Relaxed point defects in Sr3Ba3In2Ir2O12 (R32)

Each is one defect in a periodic cell, named by the atoms that it adds and removes. Nearby atoms may have rearranged, and its site needn't be the most stable one. Unless it was free, the lattice is the bulk crystal's, which may come from another functional.

O in place of one In atom (Ba9In5Ir6O37Sr9, charge +1), loosely relaxed in r2SCAN:
66
Lattice="4.9395 -8.5554 0 -4.9395 -8.5554 0 0 0 -11.7422" pbc="T T T"
Sr 3.131 -5.422 -11.739
O 0.626 -12.814 -11.379
O -1.53 -11.25 -11.376
O 0.901 -10.161 -11.379
Ir -0.003 -5.707 -10.742
O -0.678 -15.654 -10.204
O 4.013 -9.866 -10.208
O -3.349 -8.704 -10.202
In 0.001 -11.407 -9.765
Ba 1.748 -8.266 -9.827
Ba -3.106 -5.948 -9.823
Ba 1.341 -2.901 -9.824
O -0.688 -7.168 -9.367
O 1.599 -5.564 -9.363
O -0.927 -4.389 -9.366
Ir 4.934 -8.56 -8.866
O 0.899 -12.674 -8.16
O -1.548 -11.549 -8.165
O 0.643 -9.99 -8.16
Sr -1.344 -14.26 -7.782
Sr 3.142 -11.141 -7.78
Sr -1.799 -8.828 -7.789
In -0.007 -5.708 -7.825
O 3.382 -8.414 -7.735
O -4.042 -7.296 -7.717
O 0.636 -1.432 -7.721
Ir -0.002 -11.409 -6.816
O -0.906 -7.036 -6.277
O 1.597 -5.824 -6.281
O -0.703 -4.258 -6.271
Ba 1.712 -14.137 -5.864
Ba 1.503 -8.554 -5.872
O 4.848 -8.518 -5.874
Ba 1.713 -2.979 -5.871
O -0.699 -12.859 -5.465
O 1.601 -11.29 -5.461
O -0.904 -10.083 -5.466
Ir -0.002 -5.707 -4.924
O 0.642 -15.684 -4.009
O -4.021 -9.825 -4.02
O 3.397 -8.705 -4.018
Sr -1.803 -8.293 -3.953
Sr 3.143 -5.971 -3.956
Sr -1.332 -2.855 -3.956
In -0.002 -11.409 -3.916
O 0.652 -7.119 -3.584
O -1.549 -5.565 -3.577
O 0.895 -4.437 -3.575
Ir -4.938 -8.554 -2.876
O -0.926 -12.724 -2.378
O 1.602 -11.549 -2.375
O -0.679 -9.944 -2.371
In -0.001 -5.706 -1.975
Ba 1.344 -14.21 -1.914
Ba -3.103 -11.166 -1.916
Ba 1.756 -8.845 -1.919
O -3.349 -8.409 -1.535
O 4.011 -7.243 -1.537
O -0.673 -1.459 -1.54
Ir -0.001 -11.408 -0.997
O 0.891 -6.958 -0.367
O -1.533 -5.858 -0.361
O 0.633 -4.304 -0.362
Sr -1.331 -8.557 0.001
In 4.931 -8.552 0
Sr -1.806 -3.133 -0.002

O in place of one In atom (Ba9In5Ir6O37Sr9, charge -1, atomic moments summing to 1.9 μB), loosely relaxed in r2SCAN:
66
Lattice="4.9395 -8.5554 0 -4.9395 -8.5554 0 0 0 -11.7422" pbc="T T T"
Sr 3.178 -11.552 -11.74
O 0.637 -12.838 -11.412
O -1.53 -11.283 -11.378
O 0.923 -10.162 -11.402
O -3.487 -8.742 -11.218
Ir -0.025 -5.718 -10.751
O -0.782 -15.498 -9.858
O 3.854 -9.999 -9.853
Ba -3.176 -6.06 -9.884
Ba 1.256 -2.848 -9.852
In -0.009 -11.412 -9.81
O -3.383 -8.753 -9.751
Ba 1.826 -8.261 -9.818
O -0.687 -7.204 -9.384
O 1.54 -5.515 -9.35
O -1 -4.451 -9.381
Ir 4.825 -8.55 -8.745
O 0.876 -12.672 -8.224
O -1.582 -11.533 -8.213
O 0.614 -9.98 -8.202
Sr -1.368 -14.18 -7.829
Sr 3.066 -11.189 -7.831
Sr -1.732 -8.864 -7.798
In -0.038 -5.716 -7.844
O 3.33 -8.371 -7.424
O -4.084 -7.276 -7.445
O 0.544 -1.437 -7.431
Ir -0.026 -11.403 -6.849
O -0.952 -7.021 -6.287
O 1.573 -5.861 -6.298
O -0.689 -4.255 -6.297
Ba 1.788 -13.954 -5.88
Ba 1.779 -3.144 -5.872
In -0.001 -17.096 -5.85
Ba 1.306 -8.552 -5.845
O -0.696 -12.862 -5.475
O 1.571 -11.251 -5.471
O -0.955 -10.091 -5.489
Ir -0.013 -5.701 -4.921
O 0.617 -15.655 -4.294
O -4.042 -9.821 -4.29
O 3.391 -8.711 -4.263
Sr -1.753 -8.243 -3.988
In -0.026 -11.41 -3.926
Sr 3.099 -5.945 -3.902
Sr -1.341 -2.885 -3.901
O -1.559 -5.534 -3.56
O 0.897 -4.429 -3.556
O 0.629 -7.115 -3.546
Ir 0.005 -17.095 -2.93
O -0.973 -12.681 -2.397
O 1.571 -11.593 -2.414
O -0.64 -9.933 -2.401
O -3.177 -8.367 -2.025
In 0.001 -5.674 -1.966
Ba 1.283 -14.303 -1.936
Ba -3.179 -11.029 -1.873
Ba 1.863 -8.854 -1.94
O 3.906 -7.151 -1.835
O -0.757 -1.576 -1.831
Ir -0.003 -11.419 -1.023
O 0.949 -6.933 -0.381
O -1.536 -5.903 -0.402
O 0.589 -4.272 -0.349
Sr -1.233 -8.543 -0.226
Sr 3.189 -5.551 -0.004

O in place of one In atom (Ba9In5Ir6O37Sr9, charge -3), loosely relaxed in r2SCAN:
66
Lattice="4.9395 -8.5554 0 -4.9395 -8.5554 0 0 0 -11.7422" pbc="T T T"
Sr -1.847 -13.861 -11.455
O 0.601 -12.818 -11.355
O -1.535 -11.19 -11.373
O 0.933 -10.169 -11.405
Ir -0.027 -5.706 -10.702
O 3.866 -10.043 -9.935
O -3.133 -8.731 -9.945
Ba 1.96 -8.247 -9.896
O -0.763 -15.389 -9.792
In 0.032 -11.38 -9.789
Ba -3.203 -6.082 -9.842
Ba 1.241 -2.73 -9.839
O -0.616 -7.184 -9.332
O 1.564 -5.489 -9.317
O -0.97 -4.443 -9.311
Ir -0.001 -0.001 -8.807
O 0.926 -12.676 -8.199
O -1.533 -11.569 -8.222
O 0.655 -9.988 -8.193
Sr -1.792 -8.843 -7.86
Sr -1.319 -14.257 -7.767
Sr 3.124 -11.144 -7.844
In -0.007 -5.725 -7.809
O 0.642 -1.481 -7.473
O 3.377 -8.405 -7.438
O -3.99 -7.308 -7.435
Ir 0.008 -11.424 -6.84
O -0.928 -7.037 -6.269
O -0.662 -4.271 -6.258
O 1.604 -5.894 -6.247
Ba 1.312 -8.593 -5.868
Ba -3.114 -5.434 -5.855
Ba 1.824 -3.175 -5.918
In 0.019 -0.049 -5.897
O -0.661 -12.9 -5.472
O 1.595 -11.285 -5.457
O -0.927 -10.135 -5.458
Ir 0.001 -5.739 -4.882
O -3.948 -9.915 -4.351
O 0.669 -15.743 -4.328
O 3.405 -8.833 -4.337
Sr 3.069 -5.941 -3.961
In 0.011 -11.439 -3.912
Sr -1.781 -8.304 -3.907
Sr -1.326 -2.914 -3.903
O 0.666 -7.152 -3.523
O -1.549 -5.588 -3.512
O 0.919 -4.477 -3.529
Ir 0.053 -0.116 -3.005
O -0.96 -12.721 -2.398
O 1.582 -11.661 -2.379
O -0.587 -9.968 -2.413
O 3.917 -7.231 -2.066
Ba -3.157 -11.079 -1.907
Ba 1.911 -8.883 -1.871
In -0.014 -5.724 -1.923
Ba 1.22 -14.405 -1.832
O -3.103 -8.431 -1.849
O -0.727 -1.729 -1.844
Ir 0.001 -11.426 -1.015
O 4.021 -7.27 -0.576
O 0.843 -6.97 -0.354
O -1.569 -5.857 -0.329
O 0.603 -4.283 -0.332
Sr -1.454 -8.562 -0.001
Sr -1.744 -3.053 -0.015

O in place of one In atom (Ba9In5Ir6O37Sr9, charge -5), loosely relaxed in r2SCAN:
66
Lattice="4.9395 -8.5554 0 -4.9395 -8.5554 0 0 0 -11.7422" pbc="T T T"
Sr -1.764 -14.051 -11.741
O -4.008 -10.166 -11.741
Sr -1.258 -2.664 -11.739
O 0.611 -12.897 -11.425
O 1.092 -10.263 -11.412
O -1.429 -11.295 -11.328
Ir 0.009 -5.754 -10.72
O -0.743 -15.402 -9.939
Ba 1.868 -8.25 -9.861
In 0.092 -11.413 -9.829
Ba -3.128 -6.002 -9.834
O 3.809 -9.946 -9.737
O -3.117 -8.58 -9.671
Ba 1.298 -2.749 -9.723
O -0.587 -7.158 -9.257
O 1.596 -5.502 -9.345
O -0.946 -4.43 -9.332
Ir -0.035 -17.019 -8.741
O 0.945 -12.629 -8.188
O -1.514 -11.555 -8.191
O 0.645 -9.966 -8.2
Sr -1.331 -14.228 -7.864
Sr 3.112 -11.099 -7.808
Sr -1.764 -8.803 -7.79
In 0.01 -5.667 -7.823
O 3.292 -8.291 -7.418
O -4.054 -7.156 -7.393
O 0.595 -1.36 -7.369
Ir 0.003 -11.378 -6.843
O -0.976 -6.976 -6.277
O 1.583 -5.823 -6.271
O -0.665 -4.206 -6.266
In -0.056 -17.009 -5.871
Ba 1.805 -13.905 -5.855
Ba 1.264 -8.516 -5.886
Ba 1.796 -3.113 -5.873
O -0.687 -12.839 -5.474
O 1.592 -11.196 -5.467
O -0.963 -10.083 -5.474
Ir -0.025 -5.692 -4.899
O -4.061 -9.752 -4.375
O 0.596 -15.549 -4.324
O 3.288 -8.628 -4.35
Sr -1.371 -2.868 -3.954
In -0.041 -11.395 -3.921
Sr -1.818 -8.242 -3.93
Sr 3.112 -5.961 -3.882
O 0.589 -7.134 -3.557
O 0.887 -4.466 -3.552
O -1.568 -5.543 -3.543
Ir 4.879 -8.478 -3.001
O 1.55 -11.623 -2.493
O -0.972 -12.684 -2.398
O -0.63 -9.945 -2.407
O -0.886 -1.589 -2.067
Ba -3.207 -11.05 -2.02
O -3.169 -8.27 -2.005
Ba 1.278 -14.296 -1.879
Ba 1.823 -8.849 -1.913
In -0.036 -5.783 -1.915
O 3.836 -7.051 -1.808
Ir 0.042 -11.437 -1.024
O 0.622 -4.408 -0.415
O 0.988 -6.976 -0.32
O -1.532 -6.072 -0.332
Sr -2.002 -8.801 -0.003

O in place of one In atom (Ba9In5Ir6O37Sr9, charge -2, atomic moments summing to 0.9 μB), loosely relaxed in r2SCAN:
66
Lattice="4.9395 -8.5554 0 -4.9395 -8.5554 0 0 0 -11.7422" pbc="T T T"
Sr 3.181 -11.558 -11.734
Sr 3.196 -5.545 -11.74
O 0.643 -12.839 -11.416
O -1.523 -11.299 -11.382
O 0.92 -10.166 -11.407
O -3.437 -8.768 -11.215
Ir -0.019 -5.717 -10.741
O -0.793 -15.48 -9.896
O 3.819 -10.032 -9.885
Ba -3.193 -6.101 -9.901
Ba 1.238 -2.801 -9.874
In -0.009 -11.415 -9.815
Ba 1.851 -8.268 -9.83
O -3.324 -8.754 -9.737
O -0.669 -7.201 -9.372
O -1.007 -4.46 -9.374
O 1.541 -5.501 -9.344
Ir 4.818 -8.553 -8.751
O 0.873 -12.673 -8.229
O -1.587 -11.538 -8.219
O 0.604 -9.981 -8.208
Sr -1.364 -14.213 -7.841
Sr 3.076 -11.163 -7.84
Sr -1.747 -8.858 -7.803
In -0.037 -5.71 -7.842
O 3.299 -8.363 -7.403
O -4.084 -7.271 -7.433
O 0.538 -1.439 -7.422
Ir -0.033 -11.405 -6.856
O -0.957 -7.014 -6.284
O 1.567 -5.859 -6.294
O -0.691 -4.251 -6.293
Ba 1.789 -13.947 -5.892
In 4.909 -8.533 -5.857
Ba 1.774 -3.146 -5.881
Ba 1.29 -8.552 -5.842
O -0.698 -12.863 -5.479
O 1.565 -11.248 -5.476
O -0.969 -10.095 -5.491
Ir -0.016 -5.697 -4.914
O 0.613 -15.647 -4.302
O -4.05 -9.811 -4.291
O 3.365 -8.717 -4.257
Sr -1.774 -8.244 -3.98
In -0.029 -11.407 -3.932
Sr 3.103 -5.939 -3.913
Sr -1.345 -2.877 -3.899
O -1.561 -5.531 -3.552
O 0.898 -4.421 -3.555
O 0.633 -7.109 -3.536
Ir 0.004 -17.092 -2.931
O -0.975 -12.679 -2.407
O 1.566 -11.599 -2.428
O -0.63 -9.931 -2.406
O -3.143 -8.363 -1.987
In 0.008 -5.666 -1.96
Ba 1.288 -14.317 -1.913
Ba 1.903 -8.861 -1.916
Ba -3.188 -11.011 -1.834
O 3.905 -7.119 -1.844
O -0.752 -1.636 -1.818
Ir 0 -11.423 -1.033
O 0.96 -6.927 -0.38
O -1.526 -5.906 -0.398
O 0.595 -4.275 -0.343
Sr -1.222 -8.54 -0.233

O in place of one In atom (Ba9In5Ir6O37Sr9, charge -4, atomic moments summing to 0.9 μB), loosely relaxed in r2SCAN:
66
Lattice="4.9395 -8.5554 0 -4.9395 -8.5554 0 0 0 -11.7422" pbc="T T T"
O -4.027 -10.129 -11.738
Sr -1.27 -2.652 -11.729
O 0.609 -12.888 -11.422
O 1.091 -10.255 -11.403
O -1.437 -11.285 -11.33
Ir -0.003 -5.749 -10.727
O -0.744 -15.42 -9.928
Ba 1.838 -8.241 -9.856
In 0.087 -11.41 -9.825
Ba -3.132 -5.984 -9.84
O 3.845 -9.905 -9.735
O -3.185 -8.598 -9.689
Ba 1.314 -2.795 -9.726
O -0.62 -7.157 -9.273
O 1.583 -5.513 -9.346
O -0.95 -4.418 -9.341
Ir -0.029 -17.031 -8.745
O 0.944 -12.631 -8.186
O -1.513 -11.552 -8.19
O 0.65 -9.965 -8.197
Sr -1.338 -14.218 -7.858
Sr 3.107 -11.116 -7.808
Sr -1.759 -8.814 -7.794
In -0.005 -5.673 -7.825
O 3.321 -8.296 -7.425
O -4.063 -7.176 -7.402
O 0.609 -1.375 -7.384
Ir 0.007 -11.377 -6.839
O -0.976 -6.984 -6.279
O 1.576 -5.828 -6.279
O -0.672 -4.209 -6.269
In -0.04 -17.037 -5.871
Ba 1.799 -13.914 -5.855
Ba 1.277 -8.517 -5.885
Ba 1.802 -3.124 -5.872
O -0.681 -12.835 -5.467
O 1.598 -11.2 -5.465
O -0.956 -10.078 -5.473
Ir -0.027 -5.694 -4.903
O -4.054 -9.77 -4.361
O 0.591 -15.576 -4.319
O 3.31 -8.627 -4.343
In -0.029 -11.386 -3.919
Sr -1.802 -8.245 -3.929
Sr 3.109 -5.953 -3.886
Sr -1.366 -2.877 -3.948
O 0.59 -7.133 -3.559
O 0.884 -4.464 -3.553
O -1.57 -5.544 -3.545
Ir 4.887 -8.488 -2.999
O 1.564 -11.597 -2.476
O -0.959 -12.678 -2.397
O -0.638 -9.938 -2.397
O -0.844 -1.544 -2.05
Ba -3.18 -11.081 -2.017
O -3.215 -8.28 -2.007
Ba 1.283 -14.272 -1.886
Ba 1.81 -8.836 -1.91
In -0.037 -5.777 -1.919
O 3.851 -7.06 -1.818
Ir 0.043 -11.427 -1.016
O 0.615 -4.394 -0.411
O 0.982 -6.968 -0.322
O -1.538 -6.069 -0.341
Sr -1.753 -14.069 0
Sr -2 -8.784 -0.015

Ba in place of one O atom (Ba10In6Ir6O35Sr9, charge +2), loosely relaxed in r2SCAN:
66
Lattice="4.9395 -8.5554 0 -4.9395 -8.5554 0 0 0 -11.7422" pbc="T T T"
O 0.671 -12.877 -11.573
O -1.536 -11.344 -11.355
O 0.823 -10.174 -11.356
Ir -0.042 -5.694 -10.763
O -0.617 -15.637 -10.293
O 4.066 -9.795 -10.327
O -3.306 -8.704 -10.247
In 0.183 -11.815 -9.858
Ba 1.937 -8.208 -9.892
Sr -1.053 -9.41 -9.803
Ba -3.093 -6.058 -9.817
Ba 1.219 -2.899 -9.806
O 1.562 -5.56 -9.4
O -0.981 -4.382 -9.392
O -0.678 -7.141 -9.286
Ir -0.003 -17.084 -8.882
O -1.506 -11.472 -8.357
O 0.777 -10.115 -8.355
O 0.874 -12.789 -8.139
Sr -1.369 -14.265 -7.808
Sr 3.124 -11.102 -7.825
In -0.032 -5.663 -7.83
O 3.366 -8.369 -7.559
O 0.565 -1.38 -7.459
O -4.131 -7.26 -7.437
Sr -2.171 -8.698 -7.305
Ir -0.022 -11.384 -6.916
O 1.546 -5.847 -6.316
O -0.706 -4.216 -6.308
O -1.016 -6.965 -6.233
Ba 1.278 -8.531 -5.973
Ba 1.757 -3.155 -5.885
Ba 1.754 -13.892 -5.837
In 4.818 -8.525 -5.834
O -0.974 -10.039 -5.569
O -0.749 -12.817 -5.529
O 1.547 -11.217 -5.516
Ir -0.043 -5.669 -4.922
O 0.629 -15.663 -4.258
O -4.001 -9.773 -4.27
O 3.329 -8.696 -4.335
Sr -1.83 -8.206 -4.08
In -0.067 -11.373 -4.008
Sr 3.078 -5.993 -3.935
Sr -1.364 -2.781 -3.944
O 0.567 -7.095 -3.558
O 0.902 -4.401 -3.596
O -1.563 -5.503 -3.548
Ir -4.884 -8.522 -2.841
O -0.988 -12.668 -2.451
O 1.508 -11.505 -2.473
O -0.763 -9.934 -2.492
Ba 1.221 -14.153 -2.083
Ba -3.191 -11.139 -1.994
Ba 1.815 -8.839 -2.042
In 0.019 -5.585 -2.006
O 3.854 -7.146 -1.657
O -0.778 -1.555 -1.668
Ir -0.058 -11.383 -1.069
Ba -1.44 -8.272 -0.714
O 0.868 -6.918 -0.423
O -1.581 -5.714 -0.439
O 0.626 -4.273 -0.344
In 0.002 -17.073 -0.154
Sr 3.123 -11.663 -0.084
Sr 3.086 -5.41 -0.08

Ba in place of one O atom (Ba10In6Ir6O35Sr9, charge +4), loosely relaxed in r2SCAN:
66
Lattice="4.9395 -8.5554 0 -4.9395 -8.5554 0 0 0 -11.7422" pbc="T T T"
Sr 3.092 -5.385 -11.666
Sr -1.83 -3.188 -11.674
In 4.472 -8.556 -11.563
O 0.619 -12.843 -11.5
O -1.525 -11.231 -11.346
O 1.045 -10.25 -11.324
Sr -0.787 -8.804 -10.895
O -3.445 -8.658 -10.661
Ir -0.045 -5.754 -10.722
O -0.755 -15.583 -10.087
O 3.904 -9.903 -10.065
In 0.055 -11.57 -9.778
Ba -3.146 -6.017 -9.798
Ba 1.297 -2.839 -9.8
Ba 1.882 -8.177 -9.545
O 1.545 -5.503 -9.386
O -0.972 -4.389 -9.415
O -0.689 -7.139 -9.238
Ir -4.885 -8.549 -8.833
O 0.588 -9.997 -8.256
O 0.933 -12.695 -8.174
O -1.533 -11.61 -8.236
Sr -1.318 -14.191 -7.803
Sr 3.123 -11.156 -7.843
In -0.028 -5.633 -7.813
Sr -1.801 -8.875 -7.71
O 3.522 -8.42 -7.454
O -3.951 -7.302 -7.494
O 0.728 -1.411 -7.514
Ir -0.007 -11.403 -6.865
O -0.921 -7.011 -6.305
O 1.589 -5.848 -6.293
O -0.698 -4.227 -6.262
Ba 1.784 -13.94 -5.907
In -4.842 -8.561 -5.901
Ba 1.373 -8.55 -5.928
Ba 1.79 -3.154 -5.901
O -0.948 -10.066 -5.554
O -0.67 -12.838 -5.452
O 1.57 -11.21 -5.471
Ir -0.014 -5.719 -4.916
O -4.169 -9.88 -4.254
O 3.441 -8.599 -4.335
Sr -1.712 -8.192 -4.328
O 0.672 -15.75 -4.241
In -0.071 -11.292 -3.969
Sr 3.065 -5.935 -4.014
Sr -1.351 -2.894 -4.015
O 0.628 -7.152 -3.595
O 0.887 -4.494 -3.554
O -1.554 -5.616 -3.524
Ir 4.809 -8.587 -2.923
O 1.531 -11.406 -2.453
O -1.009 -12.584 -2.428
O -0.839 -9.807 -2.345
Ba 1.17 -13.907 -2.184
Ba -3.211 -11.31 -1.992
Ba 1.729 -8.823 -1.97
In 0.01 -5.777 -1.955
O -0.753 -15.79 -1.475
O -0.598 -1.385 -1.467
Ba -2.54 -8.136 -1.335
Ir -0.038 -11.327 -1.011
O -1.585 -6.054 -0.38
O 0.568 -4.373 -0.363
O 0.895 -7.054 -0.272

Ba in place of one O atom (Ba10In6Ir6O35Sr9, charge -2), loosely relaxed in r2SCAN:
66
Lattice="4.9395 -8.5554 0 -4.9395 -8.5554 0 0 0 -11.7422" pbc="T T T"
Sr 3.152 -5.472 -11.701
O 0.674 -12.998 -11.384
O -1.515 -11.411 -11.197
O 1.038 -10.312 -11.224
Sr -1.089 -8.968 -10.977
Ir 0.016 -5.684 -10.735
O 4.085 -9.813 -10.278
O -0.656 -15.565 -10.057
O -3.132 -8.866 -9.765
Ba 1.948 -8.273 -9.829
Ba -3.093 -6.11 -9.836
In 0.078 -11.673 -9.727
Ba 1.27 -2.882 -9.719
O -0.954 -4.404 -9.358
O -0.603 -7.156 -9.339
O 1.587 -5.59 -9.342
Ir -0.007 -0.033 -8.781
O 0.575 -10.068 -8.319
O 0.986 -12.817 -8.15
O -1.56 -11.773 -8.233
Sr -1.835 -8.772 -7.858
Sr -1.33 -14.327 -7.799
Sr 3.087 -11.146 -7.815
In -0.011 -5.679 -7.823
O 3.265 -8.382 -7.545
O 0.484 -1.488 -7.414
O -4.072 -7.383 -7.331
Ir -0.038 -11.478 -6.9
O -1.028 -6.934 -6.315
O 1.536 -5.908 -6.27
O -0.695 -4.24 -6.308
O -1.184 -10.025 -5.998
Ba 1.154 -8.59 -5.97
In 4.69 -8.587 -5.855
Ba 1.771 -3.21 -5.919
Ba 1.75 -13.88 -5.837
O 1.66 -11.23 -5.632
O -0.73 -12.941 -5.517
Ir -0.066 -5.675 -4.898
Sr -2.178 -8.42 -4.744
O 3.106 -8.696 -4.454
O 0.571 -15.659 -4.351
O -4.121 -9.856 -4.371
In -0.152 -11.161 -3.914
Sr 3.085 -6.027 -3.939
Sr -1.421 -2.739 -3.909
O 0.93 -4.39 -3.616
O 0.553 -7.044 -3.473
O -1.567 -5.392 -3.491
Ir -4.831 -8.532 -2.917
O -1.121 -12.746 -2.164
O 1.656 -11.501 -2.196
Ba 1.046 -14.006 -2.062
Ba 1.832 -8.836 -1.973
Ba -3.113 -11.054 -1.938
Ba -1.813 -7.69 -1.926
In 0.168 -5.466 -1.945
O -0.655 -1.53 -1.662
O 3.943 -7.19 -1.639
O -0.791 -9.708 -1.528
Ir -0.002 -11.447 -0.847
O 0.909 -6.927 -0.375
O -1.495 -5.639 -0.428
O 0.735 -4.234 -0.282
In -4.658 -8.464 -0.097
Sr -1.748 -3.068 -0.049

Ba in place of one O atom (Ba10In6Ir6O35Sr9, charge -4), loosely relaxed in r2SCAN:
66
Lattice="4.9395 -8.5554 0 -4.9395 -8.5554 0 0 0 -11.7422" pbc="T T T"
O 1.237 -10.159 -11.556
O -1.708 -11.404 -11.527
Ir -0.006 -5.68 -10.755
Sr -0.788 -9.325 -10.703
O 3.915 -9.976 -10.003
O -0.736 -15.469 -9.938
O -3.076 -8.786 -9.937
Ba 1.939 -8.211 -9.784
Ba -3.145 -6.05 -9.829
Ba 1.298 -2.867 -9.784
In 0.109 -11.88 -9.661
O 1.553 -5.551 -9.353
O -0.978 -4.418 -9.368
O -0.631 -7.144 -9.334
Ir -4.922 -8.555 -8.801
O 0.549 -9.923 -8.238
O -1.709 -11.647 -8.056
O 1.045 -12.867 -7.885
Sr 3.071 -11.146 -7.853
Sr -1.324 -14.234 -7.787
Sr -1.939 -8.741 -7.775
In -0.022 -5.665 -7.833
O 3.357 -8.356 -7.531
O -4.036 -7.301 -7.409
O 0.559 -1.455 -7.441
Ir -0.046 -11.4 -6.847
O -0.999 -6.935 -6.296
O 1.569 -5.865 -6.304
O -0.654 -4.208 -6.302
Ba 1.211 -8.57 -6.001
O -1.176 -9.896 -5.91
In 4.846 -8.581 -5.869
Ba 1.808 -3.143 -5.851
Ba 1.815 -13.916 -5.799
O 1.697 -11.216 -5.643
O -0.688 -12.909 -5.464
Ir -0.02 -5.68 -4.923
O 3.214 -8.743 -4.524
O 0.643 -15.701 -4.383
O -3.969 -9.807 -4.322
Sr -1.818 -8.305 -4.233
Sr 3.064 -6.026 -3.961
Sr -1.389 -2.708 -3.964
In -0.112 -11.14 -3.938
O 0.586 -7.111 -3.596
O 0.931 -4.454 -3.569
O -1.522 -5.544 -3.528
Ir -4.793 -8.516 -2.929
Ba 1.1 -13.994 -2.361
O -1.114 -12.728 -2.271
O 1.704 -11.518 -2.296
Ba 1.745 -8.842 -2.053
Ba -3.152 -11.113 -1.974
In 0.072 -5.65 -1.965
O 3.89 -7.138 -1.814
O -0.735 -1.569 -1.813
O -0.868 -9.57 -1.574
Ir -0.002 -11.409 -0.979
Ba -2.356 -7.873 -0.946
O -1.511 -5.616 -0.456
O 0.944 -6.912 -0.37
O 0.671 -4.264 -0.343
O 0.747 -13.143 -0.07
Sr 3.101 -11.694 -0.083
Sr -1.723 -13.97 -0.045
In 4.693 -8.651 -0.048

Ba in place of one O atom (Ba10In6Ir6O35Sr9, charge +1, atomic moments summing to 0.8 μB), loosely relaxed in r2SCAN:
66
Lattice="4.9395 -8.5554 0 -4.9395 -8.5554 0 0 0 -11.7422" pbc="T T T"
O 0.673 -12.883 -11.591
O -1.514 -11.303 -11.364
O 0.867 -10.192 -11.378
Ir -0.012 -5.67 -10.776
O 4.08 -9.791 -10.303
O -0.629 -15.572 -10.2
In 0.179 -11.831 -9.871
Ba 1.978 -8.197 -9.93
Sr -0.955 -9.384 -9.756
O -3.156 -8.732 -9.764
Ba -3.082 -6.084 -9.832
Ba 1.244 -2.854 -9.823
O 1.577 -5.526 -9.41
O -0.97 -4.371 -9.409
O -0.618 -7.106 -9.316
Ir 4.888 -8.522 -8.809
O -1.496 -11.513 -8.369
O 0.808 -10.161 -8.367
O 0.887 -12.81 -8.15
Sr -1.375 -14.271 -7.825
Sr 3.123 -11.106 -7.832
In -0.031 -5.651 -7.84
O 3.26 -8.35 -7.555
O 0.732 -15.808 -7.37
O 0.479 -1.394 -7.404
Sr -2.275 -8.712 -7.332
Ir -0.023 -11.409 -6.926
O -1.047 -6.963 -6.261
O 1.53 -5.848 -6.319
O -0.713 -4.217 -6.312
Ba 1.217 -8.536 -6
Ba 1.75 -3.167 -5.893
Ba 1.746 -13.89 -5.838
In 4.731 -8.523 -5.82
O -0.997 -10.067 -5.59
O -0.757 -12.83 -5.535
O 1.536 -11.228 -5.522
Ir -0.061 -5.674 -4.931
O 3.213 -8.711 -4.381
O 0.604 -15.657 -4.294
O -4.019 -9.775 -4.322
Sr -1.843 -8.217 -4.097
In -0.07 -11.382 -4.017
Sr 3.071 -6.009 -3.953
Sr -1.377 -2.769 -3.957
O 0.545 -7.097 -3.56
O -1.575 -5.498 -3.556
O 0.9 -4.407 -3.612
Ir -4.868 -8.524 -2.879
O -0.987 -12.675 -2.46
O 1.517 -11.526 -2.489
O -0.744 -9.937 -2.512
Ba 1.222 -14.195 -2.075
Ba -3.191 -11.107 -2.015
Ba 1.837 -8.839 -2.046
In 0.021 -5.583 -2.015
O 3.877 -7.153 -1.662
O -0.751 -1.555 -1.689
Ir -0.042 -11.384 -1.087
Ba -1.432 -8.293 -0.74
O 0.899 -6.898 -0.435
O -1.556 -5.712 -0.45
O 0.645 -4.251 -0.369
Sr 3.152 -11.636 -0.093
In -4.84 -8.48 -0.123
Sr 3.111 -5.417 -0.092

Ba in place of one O atom (Ba10In6Ir6O35Sr9, charge -1, atomic moments summing to 0.8 μB), loosely relaxed in r2SCAN:
66
Lattice="4.9395 -8.5554 0 -4.9395 -8.5554 0 0 0 -11.7422" pbc="T T T"
Sr 3.128 -5.465 -11.699
O 0.66 -12.999 -11.384
O -1.519 -11.404 -11.189
O 1.038 -10.317 -11.223
Sr -1.049 -8.963 -10.993
Ir 0.006 -5.692 -10.737
O 4.109 -9.8 -10.306
O -0.611 -15.634 -10.151
O -3.201 -8.807 -9.921
Ba 1.946 -8.278 -9.811
Ba -3.083 -6.074 -9.821
In 0.079 -11.667 -9.722
Ba 1.274 -2.893 -9.718
O 1.599 -5.602 -9.357
O -0.941 -4.398 -9.355
O -0.613 -7.16 -9.343
Ir 0.003 -0.029 -8.8
O 0.586 -10.06 -8.314
O -1.556 -11.754 -8.23
O 0.987 -12.815 -8.142
Sr -1.867 -8.796 -7.913
Sr -1.327 -14.315 -7.787
Sr 3.094 -11.152 -7.797
In -0.003 -5.685 -7.825
O 3.302 -8.395 -7.528
O 0.522 -1.466 -7.42
O -4.064 -7.377 -7.345
Ir -0.029 -11.466 -6.898
O -1.014 -6.946 -6.334
O 1.546 -5.905 -6.272
O -0.686 -4.241 -6.307
O -1.167 -9.998 -6.029
Ba 1.19 -8.586 -5.936
Ba 1.779 -3.201 -5.908
Ba 1.755 -13.881 -5.824
In 4.736 -8.584 -5.847
O 1.663 -11.223 -5.615
O -0.723 -12.933 -5.512
Ir -0.061 -5.679 -4.904
Sr -2.146 -8.422 -4.769
O 3.204 -8.679 -4.39
O 0.596 -15.665 -4.282
O -4.111 -9.841 -4.31
In -0.156 -11.163 -3.921
Sr 3.083 -6.004 -3.927
Sr -1.421 -2.761 -3.897
O 0.933 -4.391 -3.625
O 0.55 -7.052 -3.477
O -1.556 -5.39 -3.486
Ir -4.888 -8.532 -2.854
O -1.134 -12.742 -2.161
O 1.623 -11.513 -2.217
Ba 1.033 -13.999 -2.056
Ba 1.797 -8.854 -1.965
Ba -1.78 -7.672 -1.955
Ba -3.114 -11.062 -1.939
In 0.18 -5.457 -1.949
O 3.879 -7.185 -1.618
O -0.713 -1.547 -1.644
O -0.818 -9.71 -1.523
Ir -0.017 -11.449 -0.846
O 0.866 -6.948 -0.379
O -1.512 -5.671 -0.422
O 0.72 -4.237 -0.283
In -4.738 -8.486 -0.093
Sr -1.772 -3.094 -0.044
